Relaxed structures from a DFT study of an adlayer of Al(CH3) on Al-terminated θ-CuAl2(001)

They can include metastable forms and reference structures, such as a clean host or a free molecule. Learned potentials proposed many of the starting structures, and made any amorphous part.

A slab (Al76C12Cu24H36), relaxed in rev-vdW-DF2 with the first 48 atoms held:
148
Lattice="12.0884 0 0 0 12.0884 0 0 0 27.5" pbc="T T F"
Al 3.979 0.957 6
Al 10.023 0.957 6
Al 0.957 2.065 6
Al 7.001 2.065 6
Al 5.088 3.979 6
Al 11.132 3.979 6
Al 2.065 5.088 6
Al 8.11 5.088 6
Al 3.979 7.001 6
Al 10.023 7.001 6
Al 0.957 8.11 6
Al 7.001 8.11 6
Al 5.088 10.023 6
Al 11.132 10.023 6
Al 2.065 11.132 6
Al 8.11 11.132 6
Cu 0 0 7.218
Cu 6.044 0 7.218
Cu 3.022 3.022 7.218
Cu 9.066 3.022 7.218
Cu 0 6.044 7.218
Cu 6.044 6.044 7.218
Cu 3.022 9.066 7.218
Cu 9.066 9.066 7.218
Al 2.065 0.957 8.435
Al 8.11 0.957 8.435
Al 5.088 2.065 8.435
Al 11.132 2.065 8.435
Al 0.957 3.979 8.435
Al 7.001 3.979 8.435
Al 3.979 5.088 8.435
Al 10.023 5.088 8.435
Al 2.065 7.001 8.435
Al 8.11 7.001 8.435
Al 5.088 8.11 8.435
Al 11.132 8.11 8.435
Al 0.957 10.023 8.435
Al 7.001 10.023 8.435
Al 3.979 11.132 8.435
Al 10.023 11.132 8.435
Cu 0 0 9.653
Cu 6.044 0 9.653
Cu 3.022 3.022 9.653
Cu 9.066 3.022 9.653
Cu 0 6.044 9.653
Cu 6.044 6.044 9.653
Cu 3.022 9.066 9.653
Cu 9.066 9.066 9.653
Al 4.02 0.966 10.806
Al 10.044 0.967 10.814
Al 6.984 2.093 10.802
Al 11.139 3.972 10.796
Al 2.034 5.071 10.825
Al 8.09 5.087 10.8
Al 3.98 6.972 10.822
Al 10.013 7.014 10.783
Al 0.939 8.114 10.825
Al 6.989 8.105 10.814
Al 2.054 11.088 10.805
Al 8.118 11.132 10.807
Al 0.949 2.06 10.868
Al 5.069 4.004 10.877
Al 5.087 10.03 10.907
Al 11.123 10.048 10.862
Cu 9.075 3.055 12.04
Cu 6.147 0.015 12.109
Cu 6.076 6.037 12.143
Cu 12.001 6.058 12.058
Cu 3.022 8.951 12.116
Cu 9.072 9.057 12.081
Cu 12.032 0.011 12.225
Cu 2.988 3.074 12.225
Al 2.31 0.704 12.959
Al 4.817 1.691 13.409
Al 10.446 4.637 13.433
Al 1.331 10.275 13.414
Al 7.673 1.569 13.493
Al 10.418 1.62 13.514
Al 7.593 4.477 13.482
Al 1.34 4.671 13.502
Al 1.408 7.431 13.523
Al 10.521 7.549 13.473
Al 4.575 7.561 13.534
Al 7.517 7.681 13.532
Al 7.576 10.529 13.483
Al 4.26 10.82 13.478
Al 4.549 4.562 13.599
Al 10.478 10.516 13.582
Al 0.404 0.62 14.799
Al 2.369 2.615 14.799
Al 6.011 0.03 15.213
Al 6.222 3.05 15.235
Al 11.8 3.26 15.223
Al 2.934 6.06 15.23
Al 9.005 6.114 15.178
Al 11.95 8.922 15.23
Al 5.969 9.228 15.177
Al 8.998 12.08 15.223
Al 6.107 6.034 15.313
Al 2.981 9.047 15.251
C 3.026 2.502 16.67
H 1.391 11.293 16.709
C 0.591 12.042 16.658
H 3.261 1.45 16.886
H 3.913 3.111 16.891
C 6.73 9.146 17.021
C 5.492 0.017 17.143
C 6.83 3.022 17.127
C 2.414 5.918 17.14
C 9.358 6.145 17.13
H 7.511 9.916 17.094
H 11.763 11.604 17.064
C 9.199 0.04 17.199
C 11.475 3.398 17.177
H 1.335 6.131 17.195
H 7.21 8.173 17.179
C 11.621 8.789 17.178
C 3.011 9.238 17.237
H 4.575 11.505 17.232
H 0.882 0.796 17.302
H 7.403 2.103 17.307
H 7.506 3.874 17.281
C 5.747 6.053 17.277
H 10.444 6.107 17.292
H 10.539 8.898 17.348
H 2.219 2.814 17.351
H 10.39 3.4 17.369
H 9.858 0.872 17.49
H 5.274 1.027 17.505
H 2.581 4.905 17.524
H 3.005 10.296 17.536
H 11.893 4.328 17.59
H 5.128 5.188 17.555
H 5.205 6.964 17.559
H 8.981 7.071 17.587
H 11.921 7.803 17.562
H 9.651 11.19 17.556
H 8.241 0.168 17.718
H 11.914 2.555 17.729
H 8.913 5.291 17.659
H 2.138 8.753 17.693
H 3.916 8.776 17.658
H 2.94 6.624 17.792
H 6.005 9.312 17.83
H 0.055 9.56 17.755
H 6.25 11.659 17.797
H 6.026 3.085 17.873
H 6.676 6.013 17.862

A slab (Al76C12Cu24H36), relaxed in rev-vdW-DF2 with the first 48 atoms held:
148
Lattice="12.0884 0 0 0 12.0884 0 0 0 27.5" pbc="T T F"
Al 3.979 0.957 6
Al 10.023 0.957 6
Al 0.957 2.065 6
Al 7.001 2.065 6
Al 5.088 3.979 6
Al 11.132 3.979 6
Al 2.065 5.088 6
Al 8.11 5.088 6
Al 3.979 7.001 6
Al 10.023 7.001 6
Al 0.957 8.11 6
Al 7.001 8.11 6
Al 5.088 10.023 6
Al 11.132 10.023 6
Al 2.065 11.132 6
Al 8.11 11.132 6
Cu 0 0 7.218
Cu 6.044 0 7.218
Cu 3.022 3.022 7.218
Cu 9.066 3.022 7.218
Cu 0 6.044 7.218
Cu 6.044 6.044 7.218
Cu 3.022 9.066 7.218
Cu 9.066 9.066 7.218
Al 2.065 0.957 8.435
Al 8.11 0.957 8.435
Al 5.088 2.065 8.435
Al 11.132 2.065 8.435
Al 0.957 3.979 8.435
Al 7.001 3.979 8.435
Al 3.979 5.088 8.435
Al 10.023 5.088 8.435
Al 2.065 7.001 8.435
Al 8.11 7.001 8.435
Al 5.088 8.11 8.435
Al 11.132 8.11 8.435
Al 0.957 10.023 8.435
Al 7.001 10.023 8.435
Al 3.979 11.132 8.435
Al 10.023 11.132 8.435
Cu 0 0 9.653
Cu 6.044 0 9.653
Cu 3.022 3.022 9.653
Cu 9.066 3.022 9.653
Cu 0 6.044 9.653
Cu 6.044 6.044 9.653
Cu 3.022 9.066 9.653
Cu 9.066 9.066 9.653
Al 10.018 0.949 10.82
Al 3.995 0.977 10.815
Al 0.952 2.051 10.825
Al 7.014 2.07 10.825
Al 5.089 3.993 10.826
Al 11.116 3.977 10.827
Al 2.044 5.071 10.815
Al 8.117 5.092 10.82
Al 3.973 6.992 10.819
Al 10.038 7.021 10.815
Al 0.97 8.114 10.824
Al 6.996 8.096 10.823
Al 5.073 10.021 10.825
Al 11.133 10.037 10.826
Al 2.073 11.136 10.82
Al 8.09 11.116 10.815
Cu 6.039 0.006 12.095
Cu 3.016 3.027 12.095
Cu 9.069 3.017 12.136
Cu 6.048 6.041 12.134
Cu 12.081 6.048 12.095
Cu 3.026 9.06 12.133
Cu 9.061 9.072 12.095
Cu 0.006 12.083 12.136
Al 4.513 1.506 13.484
Al 7.504 1.464 13.524
Al 10.623 1.549 13.508
Al 1.56 1.558 13.523
Al 4.47 4.502 13.518
Al 7.513 4.489 13.507
Al 1.514 4.551 13.485
Al 10.609 4.594 13.522
Al 1.464 7.505 13.519
Al 10.556 7.548 13.485
Al 4.578 7.595 13.506
Al 7.601 7.605 13.521
Al 1.474 10.529 13.508
Al 10.519 10.541 13.522
Al 4.568 10.636 13.519
Al 7.561 10.598 13.485
Al 3.046 0.029 15.19
Al 5.953 2.953 15.198
Al 0.071 3.106 15.199
Al 2.987 6.023 15.19
Al 9.081 6.078 15.191
Al 12.005 8.988 15.198
Al 6.118 9.153 15.198
Al 9.036 12.069 15.19
Al 9.071 3.015 15.261
Al 6.048 6.039 15.262
Al 3.031 9.054 15.263
Al 0.011 12.077 15.263
C 3.385 0.298 17.122
C 5.713 2.68 17.145
C 0.338 3.323 17.15
C 2.693 5.68 17.119
C 9.397 6.354 17.127
C 11.771 8.691 17.142
C 6.414 9.398 17.141
C 8.773 11.753 17.128
C 12.025 0.067 17.247
C 8.961 3.118 17.243
C 5.936 6.151 17.243
C 2.947 9.138 17.247
H 4.447 0.102 17.328
H 2.885 4.617 17.324
H 3.175 1.346 17.385
H 5.942 1.634 17.395
H 4.663 2.872 17.41
H 1.383 3.089 17.401
H 0.145 4.368 17.43
H 1.642 5.889 17.366
H 10.447 6.123 17.357
H 9.218 7.411 17.373
H 11.966 7.633 17.368
H 10.731 8.913 17.422
H 7.47 9.193 17.371
H 6.205 10.443 17.411
H 8.996 10.7 17.354
H 7.72 11.941 17.385
H 11.273 0.804 17.546
H 8.21 3.869 17.513
H 5.181 6.899 17.509
H 2.197 9.882 17.538
H 0.897 0.378 17.674
H 8.65 2.163 17.682
H 9.915 3.427 17.686
H 5.628 5.196 17.686
H 6.888 6.465 17.686
H 2.649 8.176 17.679
H 3.907 9.446 17.677
H 11.735 11.189 17.677
H 9.401 0.286 17.772
H 11.785 2.68 17.759
H 6.346 3.317 17.768
H 8.77 5.738 17.776
H 3.328 6.269 17.787
H 5.803 8.75 17.775
H 0.344 9.293 17.771
H 2.792 11.743 17.778

A slab (Al77C13Cu24H39), relaxed in rev-vdW-DF2 with the first 48 atoms held:
153
Lattice="12.0884 0 0 0 12.0884 0 0 0 27.5" pbc="T T F"
Al 3.979 0.957 6
Al 10.023 0.957 6
Al 0.957 2.065 6
Al 7.001 2.065 6
Al 5.088 3.979 6
Al 11.132 3.979 6
Al 2.065 5.088 6
Al 8.11 5.088 6
Al 3.979 7.001 6
Al 10.023 7.001 6
Al 0.957 8.11 6
Al 7.001 8.11 6
Al 5.088 10.023 6
Al 11.132 10.023 6
Al 2.065 11.132 6
Al 8.11 11.132 6
Cu 0 0 7.218
Cu 6.044 0 7.218
Cu 3.022 3.022 7.218
Cu 9.066 3.022 7.218
Cu 0 6.044 7.218
Cu 6.044 6.044 7.218
Cu 3.022 9.066 7.218
Cu 9.066 9.066 7.218
Al 2.065 0.957 8.435
Al 8.11 0.957 8.435
Al 5.088 2.065 8.435
Al 11.132 2.065 8.435
Al 0.957 3.979 8.435
Al 7.001 3.979 8.435
Al 3.979 5.088 8.435
Al 10.023 5.088 8.435
Al 2.065 7.001 8.435
Al 8.11 7.001 8.435
Al 5.088 8.11 8.435
Al 11.132 8.11 8.435
Al 0.957 10.023 8.435
Al 7.001 10.023 8.435
Al 3.979 11.132 8.435
Al 10.023 11.132 8.435
Cu 0 0 9.653
Cu 6.044 0 9.653
Cu 3.022 3.022 9.653
Cu 9.066 3.022 9.653
Cu 0 6.044 9.653
Cu 6.044 6.044 9.653
Cu 3.022 9.066 9.653
Cu 9.066 9.066 9.653
Al 4.021 0.967 10.798
Al 10.036 0.974 10.811
Al 6.992 2.087 10.807
Al 11.141 3.969 10.799
Al 2.048 5.074 10.812
Al 8.095 5.102 10.79
Al 3.982 6.976 10.826
Al 10.009 7.015 10.789
Al 0.936 8.118 10.806
Al 6.994 8.117 10.823
Al 2.054 11.088 10.799
Al 8.133 11.129 10.826
Al 0.95 2.072 10.861
Al 5.074 3.991 10.859
Al 5.088 10.025 10.908
Al 11.121 10.036 10.856
Cu 9.069 3.092 12.047
Cu 12.019 6.04 12.047
Cu 6.147 0.004 12.103
Cu 6.058 6.038 12.122
Cu 3.021 8.963 12.101
Cu 9.075 9.054 12.121
Cu 12.044 0.02 12.214
Cu 2.999 3.068 12.214
Al 2.319 0.703 12.941
Al 4.836 1.694 13.398
Al 10.45 4.661 13.442
Al 1.339 10.274 13.404
Al 7.673 1.58 13.471
Al 10.433 1.651 13.485
Al 7.577 4.536 13.473
Al 1.371 4.677 13.488
Al 1.451 7.435 13.466
Al 10.577 7.532 13.471
Al 4.571 7.578 13.53
Al 7.537 10.543 13.529
Al 4.267 10.845 13.48
Al 4.543 4.572 13.573
Al 7.447 7.668 13.572
Al 10.544 10.566 13.572
Al 0.406 0.642 14.774
Al 2.376 2.612 14.774
Al 5.998 0.061 15.249
Al 9.011 0.077 15.217
Al 6.24 3.072 15.215
Al 11.822 3.285 15.217
Al 2.948 6.099 15.219
Al 8.989 6.124 15.205
Al 12.049 8.861 15.209
Al 5.876 9.241 15.193
Al 2.97 9.108 15.256
Al 6.015 6.01 15.368
Al 9.113 9.1 15.369
C 3.042 2.429 16.632
C 0.575 12.043 16.627
H 3.237 1.364 16.814
H 3.959 2.992 16.849
H 12.08 11.136 16.834
H 1.636 11.823 16.808
C 9.306 0.555 17.118
C 6.758 3.033 17.133
C 2.477 5.778 17.117
C 0.015 8.315 17.118
C 5.613 0.132 17.207
H 9.416 1.647 17.171
C 11.617 3.478 17.186
H 1.388 5.647 17.172
C 9.232 5.874 17.16
C 6.146 9.009 17.151
C 2.907 9.479 17.218
H 0.264 0.733 17.338
H 7.354 2.137 17.328
H 2.264 2.757 17.337
H 7.378 3.911 17.344
C 5.654 5.935 17.33
H 0.916 7.722 17.297
H 11.232 7.684 17.321
C 9.23 9.457 17.33
H 9.015 4.835 17.437
H 10.275 6.068 17.44
H 6.901 8.244 17.36
H 10.225 0.103 17.505
H 5.219 1.112 17.489
H 10.584 3.264 17.492
H 11.846 4.504 17.504
H 2.947 4.862 17.491
H 1.925 9.858 17.511
H 3.647 10.246 17.471
H 4.852 11.473 17.457
H 5.153 4.992 17.573
H 4.994 6.753 17.631
H 5.215 8.713 17.641
H 6.475 9.946 17.607
H 10.177 9.96 17.552
H 0.191 2.8 17.742
H 8.42 10.116 17.654
H 8.48 0.259 17.777
H 5.915 3.042 17.834
H 8.587 6.531 17.758
H 2.761 6.599 17.787
H 3.122 8.591 17.828
H 0.003 9.146 17.834
H 6.497 12.021 17.828
H 6.573 5.997 17.928
H 9.184 8.537 17.927

A slab (Al77C13Cu24H39), relaxed in rev-vdW-DF2 with the first 48 atoms held:
153
Lattice="12.0884 0 0 0 12.0884 0 0 0 27.5" pbc="T T F"
Al 3.979 0.957 6
Al 10.023 0.957 6
Al 0.957 2.065 6
Al 7.001 2.065 6
Al 5.088 3.979 6
Al 11.132 3.979 6
Al 2.065 5.088 6
Al 8.11 5.088 6
Al 3.979 7.001 6
Al 10.023 7.001 6
Al 0.957 8.11 6
Al 7.001 8.11 6
Al 5.088 10.023 6
Al 11.132 10.023 6
Al 2.065 11.132 6
Al 8.11 11.132 6
Cu 0 0 7.218
Cu 6.044 0 7.218
Cu 3.022 3.022 7.218
Cu 9.066 3.022 7.218
Cu 0 6.044 7.218
Cu 6.044 6.044 7.218
Cu 3.022 9.066 7.218
Cu 9.066 9.066 7.218
Al 2.065 0.957 8.435
Al 8.11 0.957 8.435
Al 5.088 2.065 8.435
Al 11.132 2.065 8.435
Al 0.957 3.979 8.435
Al 7.001 3.979 8.435
Al 3.979 5.088 8.435
Al 10.023 5.088 8.435
Al 2.065 7.001 8.435
Al 8.11 7.001 8.435
Al 5.088 8.11 8.435
Al 11.132 8.11 8.435
Al 0.957 10.023 8.435
Al 7.001 10.023 8.435
Al 3.979 11.132 8.435
Al 10.023 11.132 8.435
Cu 0 0 9.653
Cu 6.044 0 9.653
Cu 3.022 3.022 9.653
Cu 9.066 3.022 9.653
Cu 0 6.044 9.653
Cu 6.044 6.044 9.653
Cu 3.022 9.066 9.653
Cu 9.066 9.066 9.653
Al 2.095 5.088 10.722
Al 3.994 0.955 10.775
Al 10.03 0.962 10.824
Al 0.905 2.09 10.817
Al 6.969 2.079 10.775
Al 5.107 3.959 10.801
Al 11.077 3.992 10.835
Al 4.036 7.008 10.788
Al 10.006 6.973 10.767
Al 7.007 8.128 10.827
Al 5.078 10.038 10.845
Al 2.082 11.124 10.76
Al 8.143 11.176 10.827
Al 8.115 5.07 10.869
Al 0.948 8.141 10.872
Al 11.101 10.072 10.883
Cu 6.036 0.023 12.058
Cu 2.977 2.977 12.135
Cu 8.986 3.017 12.06
Cu 6.138 6.021 12.105
Cu 0.022 6.076 12.113
Cu 9.017 9.098 12.149
Cu 0 0.128 12.22
Cu 3.052 9.025 12.205
Al 0.776 3.923 12.929
Al 2.426 6.604 12.942
Al 2.433 0.65 12.984
Al 8.291 6.854 13.108
Al 11.033 8.047 13.076
Al 5.296 8.211 13.065
Al 0.938 10.118 13.084
Al 7.832 1.188 13.211
Al 5.029 2.009 13.225
Al 4.285 4.763 13.254
Al 7.134 10.269 13.278
Al 10.239 4.761 13.354
Al 4.359 10.82 13.434
Al 10.462 1.689 13.474
Al 7.075 3.916 13.468
Al 10.341 10.88 13.455
Al 2.382 2.809 14.643
Al 0.408 6.465 14.631
Al 2.426 8.596 14.625
Al 0.476 0.727 14.725
Al 6.102 6.188 14.689
Al 8.998 8.928 14.784
Al 11.599 3.292 15.228
Al 3.95 0.505 15.331
Al 8.6 5.24 15.288
Al 11.818 9.198 15.273
Al 8.646 11.89 15.261
Al 6.459 1.654 15.446
Al 6.052 10.893 15.621
H 3.136 4.81 16.089
C 3.182 3.722 16.224
H 4.234 3.441 16.371
C 3.206 8.834 16.421
H 4.298 8.755 16.402
C 0.409 12.034 16.534
C 0.608 5.993 16.553
C 5.452 6.3 16.571
H 4.366 6.448 16.596
H 1.097 5.036 16.742
C 8.664 8.556 16.701
H 1.139 11.231 16.687
H 7.676 8.093 16.811
H 2.942 9.824 16.818
H 11.499 11.657 16.771
H 1.246 6.777 16.988
H 2.636 3.465 17.145
H 5.683 5.362 17.094
H 11.739 6.007 17.087
H 5.926 7.125 17.12
H 9.414 7.854 17.077
H 2.828 8.075 17.122
C 9.07 0.1 17.187
C 6.664 2.472 17.244
C 11.584 3.135 17.215
C 3.445 0.569 17.268
H 0.637 0.739 17.258
H 9.656 1.021 17.298
C 8.837 5.297 17.254
C 11.815 9.058 17.265
H 8.697 9.459 17.322
H 6.165 3.443 17.355
H 2.661 1.307 17.472
H 11.006 2.251 17.514
H 7.73 2.611 17.467
C 5.995 10.28 17.517
H 0.515 3.009 17.607
H 8.921 4.271 17.637
H 9.739 5.844 17.558
H 11.486 8.062 17.58
H 6.024 9.191 17.643
H 9.649 11.359 17.617
H 11.144 4.013 17.698
H 7.972 5.771 17.739
H 0.734 9.232 17.668
H 11.138 9.798 17.71
H 3.107 11.688 17.656
H 8.155 0.215 17.78
H 4.34 0.867 17.834
H 6.254 1.793 18.008
H 5.071 10.645 17.986
H 6.845 10.697 18.075

A slab (Al77C13Cu24H39), relaxed in rev-vdW-DF2 with the first 48 atoms held:
153
Lattice="12.0884 0 0 0 12.0884 0 0 0 27.5" pbc="T T F"
Al 3.979 0.957 6
Al 10.023 0.957 6
Al 0.957 2.065 6
Al 7.001 2.065 6
Al 5.088 3.979 6
Al 11.132 3.979 6
Al 2.065 5.088 6
Al 8.11 5.088 6
Al 3.979 7.001 6
Al 10.023 7.001 6
Al 0.957 8.11 6
Al 7.001 8.11 6
Al 5.088 10.023 6
Al 11.132 10.023 6
Al 2.065 11.132 6
Al 8.11 11.132 6
Cu 0 0 7.218
Cu 6.044 0 7.218
Cu 3.022 3.022 7.218
Cu 9.066 3.022 7.218
Cu 0 6.044 7.218
Cu 6.044 6.044 7.218
Cu 3.022 9.066 7.218
Cu 9.066 9.066 7.218
Al 2.065 0.957 8.435
Al 8.11 0.957 8.435
Al 5.088 2.065 8.435
Al 11.132 2.065 8.435
Al 0.957 3.979 8.435
Al 7.001 3.979 8.435
Al 3.979 5.088 8.435
Al 10.023 5.088 8.435
Al 2.065 7.001 8.435
Al 8.11 7.001 8.435
Al 5.088 8.11 8.435
Al 11.132 8.11 8.435
Al 0.957 10.023 8.435
Al 7.001 10.023 8.435
Al 3.979 11.132 8.435
Al 10.023 11.132 8.435
Cu 0 0 9.653
Cu 6.044 0 9.653
Cu 3.022 3.022 9.653
Cu 9.066 3.022 9.653
Cu 0 6.044 9.653
Cu 6.044 6.044 9.653
Cu 3.022 9.066 9.653
Cu 9.066 9.066 9.653
Al 3.989 0.956 10.807
Al 10.02 0.954 10.826
Al 0.946 2.049 10.812
Al 7.004 2.068 10.814
Al 5.091 3.992 10.825
Al 11.132 3.982 10.836
Al 2.046 5.08 10.822
Al 8.114 5.102 10.823
Al 3.968 6.991 10.812
Al 10.043 7.009 10.824
Al 0.964 8.115 10.834
Al 6.994 8.09 10.817
Al 5.087 10.016 10.809
Al 11.135 10.035 10.824
Al 2.063 11.132 10.828
Al 8.093 11.132 10.809
Cu 3.049 3.006 12.086
Cu 9.056 3.024 12.128
Cu 6.021 6.03 12.128
Cu 0.01 6.058 12.141
Cu 3.05 9.08 12.114
Cu 9.043 9.091 12.086
Cu 6.035 12.082 12.086
Cu 12.074 12.069 12.134
Al 7.533 1.444 13.488
Al 1.556 1.529 13.464
Al 4.523 1.48 13.482
Al 10.617 1.571 13.509
Al 1.582 4.505 13.485
Al 4.496 4.469 13.537
Al 7.525 4.501 13.517
Al 10.54 4.551 13.521
Al 1.568 7.542 13.529
Al 4.548 7.563 13.521
Al 7.567 7.582 13.478
Al 10.521 7.6 13.484
Al 1.451 10.497 13.508
Al 10.521 10.516 13.529
Al 4.562 10.637 13.508
Al 7.543 10.588 13.479
Al 2.998 0.022 15.174
Al 6.004 2.899 15.191
Al 0.137 3.051 15.173
Al 3.036 5.995 15.215
Al 12.067 6.025 15.237
Al 9.026 6.148 15.181
Al 12.027 8.993 15.211
Al 6.098 9.111 15.185
Al 9.024 12.064 15.177
Al 12.047 12.084 15.244
Al 9.047 3.003 15.313
Al 6.039 5.985 15.285
Al 3.089 9.128 15.312
C 0.964 2.93 16.977
H 1.74 3.704 17.015
C 8.968 6.971 16.989
H 9.752 7.736 17.014
C 3.356 0.275 17.11
H 1.458 1.96 17.073
C 5.815 2.546 17.132
H 8.006 7.477 17.111
C 6.308 9.389 17.139
C 8.605 11.832 17.1
C 11.765 0.157 17.215
C 11.741 5.687 17.187
C 3.082 5.902 17.201
C 11.901 9.122 17.191
H 7.52 11.935 17.243
H 3.48 1.345 17.314
H 5.915 1.465 17.306
C 9.181 3.115 17.3
H 10.965 4.918 17.279
C 6.191 5.706 17.257
C 2.971 9.066 17.295
H 11.314 1.13 17.441
H 7.373 9.469 17.384
H 5.821 10.329 17.436
H 8.894 10.818 17.416
H 4.293 11.855 17.382
H 4.815 2.853 17.47
H 3.29 4.872 17.526
H 7.158 5.247 17.488
H 10.865 9.344 17.486
H 10.2 2.885 17.642
H 5.405 5.032 17.605
H 2.132 6.218 17.64
H 3.863 6.552 17.605
H 2.251 8.308 17.613
H 0.454 9.919 17.573
H 11.083 11.468 17.564
H 6.552 3.07 17.746
H 8.925 4.122 17.66
H 0.542 5.315 17.701
H 11.383 6.575 17.712
H 0.121 8.193 17.679
H 5.882 8.582 17.745
H 3.941 8.826 17.743
H 2.647 10.032 17.694
H 0.61 0.077 17.785
H 9.116 0.457 17.754
H 8.496 2.403 17.776
H 0.293 3.066 17.834
H 9.114 6.293 17.839
H 6.118 6.641 17.826
H 2.564 11.985 17.766

A slab (Al77C13Cu24H39), relaxed in rev-vdW-DF2 with the first 48 atoms held:
153
Lattice="12.0884 0 0 0 12.0884 0 0 0 27.5" pbc="T T F"
Al 3.979 0.957 6
Al 10.023 0.957 6
Al 0.957 2.065 6
Al 7.001 2.065 6
Al 5.088 3.979 6
Al 11.132 3.979 6
Al 2.065 5.088 6
Al 8.11 5.088 6
Al 3.979 7.001 6
Al 10.023 7.001 6
Al 0.957 8.11 6
Al 7.001 8.11 6
Al 5.088 10.023 6
Al 11.132 10.023 6
Al 2.065 11.132 6
Al 8.11 11.132 6
Cu 0 0 7.218
Cu 6.044 0 7.218
Cu 3.022 3.022 7.218
Cu 9.066 3.022 7.218
Cu 0 6.044 7.218
Cu 6.044 6.044 7.218
Cu 3.022 9.066 7.218
Cu 9.066 9.066 7.218
Al 2.065 0.957 8.435
Al 8.11 0.957 8.435
Al 5.088 2.065 8.435
Al 11.132 2.065 8.435
Al 0.957 3.979 8.435
Al 7.001 3.979 8.435
Al 3.979 5.088 8.435
Al 10.023 5.088 8.435
Al 2.065 7.001 8.435
Al 8.11 7.001 8.435
Al 5.088 8.11 8.435
Al 11.132 8.11 8.435
Al 0.957 10.023 8.435
Al 7.001 10.023 8.435
Al 3.979 11.132 8.435
Al 10.023 11.132 8.435
Cu 0 0 9.653
Cu 6.044 0 9.653
Cu 3.022 3.022 9.653
Cu 9.066 3.022 9.653
Cu 0 6.044 9.653
Cu 6.044 6.044 9.653
Cu 3.022 9.066 9.653
Cu 9.066 9.066 9.653
Al 10.018 0.941 10.822
Al 3.999 0.965 10.822
Al 0.954 2.053 10.823
Al 7.001 2.062 10.836
Al 5.098 3.995 10.813
Al 11.129 3.976 10.813
Al 2.056 5.09 10.807
Al 8.112 5.089 10.827
Al 3.982 7.002 10.828
Al 10.039 7 10.809
Al 0.957 8.117 10.809
Al 6.997 8.097 10.825
Al 5.08 10.018 10.834
Al 11.138 10.042 10.816
Al 2.076 11.143 10.812
Al 8.089 11.123 10.824
Cu 0.024 0.015 12.126
Cu 2.997 3.041 12.085
Cu 9.079 3.018 12.128
Cu 0.01 6.051 12.086
Cu 6.059 6.063 12.136
Cu 9.088 9.04 12.086
Cu 2.993 9.055 12.114
Cu 6.034 12.075 12.141
Al 4.466 1.543 13.485
Al 7.597 1.489 13.521
Al 10.608 1.539 13.517
Al 1.548 1.577 13.533
Al 4.491 4.513 13.469
Al 7.521 4.473 13.509
Al 1.523 4.567 13.482
Al 10.601 4.6 13.487
Al 1.482 7.497 13.508
Al 10.589 7.545 13.479
Al 4.59 7.638 13.508
Al 7.612 7.618 13.532
Al 7.608 10.53 13.483
Al 10.567 10.549 13.475
Al 1.494 10.575 13.522
Al 4.474 10.594 13.529
Al 6.067 0.018 15.238
Al 3.008 0.059 15.214
Al 5.918 2.991 15.174
Al 0.043 3.145 15.189
Al 3.048 6.025 15.176
Al 6.085 6.048 15.241
Al 9.11 6.067 15.178
Al 12.033 9.022 15.184
Al 6.098 9.14 15.212
Al 9.107 11.976 15.18
Al 0.006 0.063 15.289
Al 9.091 3.036 15.313
Al 2.95 9.012 15.31
H 4.349 2.322 17.04
C 5.114 3.105 16.988
H 8.399 10.356 16.993
C 9.175 11.131 16.979
C 0.256 3.509 17.125
H 4.609 4.069 17.09
C 2.712 5.79 17.118
C 9.526 6.28 17.105
C 11.815 8.729 17.135
H 10.141 10.635 17.095
C 2.957 0.189 17.197
C 6.409 0.339 17.189
C 6.373 5.89 17.211
H 10.611 6.183 17.248
C 6.196 9.01 17.194
C 11.934 0.342 17.261
H 7.177 1.115 17.281
C 8.969 2.915 17.3
H 0.154 4.59 17.294
H 2.621 4.722 17.345
C 3.03 9.122 17.293
H 1.264 3.208 17.448
H 6.837 4.923 17.435
H 1.763 6.276 17.392
H 9.229 7.287 17.433
H 0.24 7.802 17.432
H 10.75 8.615 17.366
H 10.961 0.79 17.49
H 2.746 1.226 17.498
H 7.226 8.786 17.507
H 0.623 1.023 17.611
H 7.047 6.676 17.559
H 5.545 8.214 17.566
H 3.791 9.843 17.606
H 2.176 11.636 17.614
H 3.906 11.971 17.646
H 5.523 0.695 17.719
H 9.203 1.9 17.652
H 7.957 3.167 17.651
H 9.019 5.555 17.748
H 3.276 8.151 17.736
H 2.068 9.444 17.703
H 5.883 9.941 17.676
H 6.782 11.536 17.696
H 5.799 2.978 17.835
H 11.619 2.986 17.755
H 9.673 3.608 17.776
H 5.441 5.958 17.785
H 3.5 6.205 17.757
H 0.12 9.544 17.753
H 12.015 11.495 17.83
H 9.02 11.796 17.838
